Crystal record: FrCs3CuBr3 (Amm2)

FrCs3CuBr3 was modelled from Fr4AuBr3 (Cmmm; itself a constructed crystal) by replacing Au by Cu, then replacing 75% of the Fr by Cs in an ordered pattern.

How was it computed?
r2SCAN: meta-GGA DFT (our DFT code), gave the structure
PBEsol: plane-wave DFT (VASP), relaxed for itself
vdW-DF2: plane-wave DFT (VASP), relaxed for itself

Computing times, on virtual CPUs of a shared AMD EPYC server
Method | k-points | One run
r2SCAN (our DFT code) | 3×3×5 | 75 s on 1 CPU
PBEsol (VASP) | 3×3×5 | not given
vdW-DF2 (VASP) | 3×3×5 | not given
HSE06 (our DFT code) | 2×2×3 | 76 s on 1 CPU
One run is the wall time to compute the 8-atom cell from scratch, at fixed geometry with those k-points, plus any analysis of its bands, orbitals and charges, which differs between methods.

The formation energy's elemental references include the Br2 molecule. vdW-DF2 is the second nonlocal van der Waals functional, made for molecules. vdW-DF2 typically makes a semiconductor's gap 1.0 eV too narrow.

Where are the atoms?
data_FrCs3CuBr3
_symmetry_space_group_name_H-M 'Amm2'
_symmetry_Int_Tables_number 38
_cell_length_a 5.19
_cell_length_b 14.755
_cell_length_c 10.428
_cell_angle_alpha 90
_cell_angle_beta 90
_cell_angle_gamma 90
loop_
_atom_site_label
_atom_site_fract_x
_atom_site_fract_y
_atom_site_fract_z
Br1 0.5 0 0.9967
Br2 0 0.2524 0.2493
Cu1 0.5 0 0.5021
Fr1 0 0 0.2514
Cs1 0 0 0.7524
Cs2 0.5 0.2516 0.4993

What does the calculation predict?
Property | Method and value
Band gap (eV) | r2SCAN gives 2.55, PBEsol gives 2.25, vdW-DF2 gives 2.19
Formation energy (eV/atom) | r2SCAN gives −1.420, PBEsol gives −1.241, vdW-DF2 gives −1.553
Volume per atom (Å³) | r2SCAN gives 49.91, PBEsol gives 47.22, vdW-DF2 gives 52.01
Bulk modulus (GPa) | PBEsol gives 11
Harmonic-mean electron mass (m_e) | r2SCAN gives 0.601, PBEsol gives 0.561, vdW-DF2 gives 0.575
Harmonic-mean hole mass (m_e) | PBEsol gives 1.73
Long-wavelength refractive index | r2SCAN gives 1.70, PBEsol gives 1.77

In r2SCAN the gap is indirect; the valence edge is mainly Cu s.

What is known of its stability?
At 0 K, r2SCAN finds a vibration that is very soft or unstable.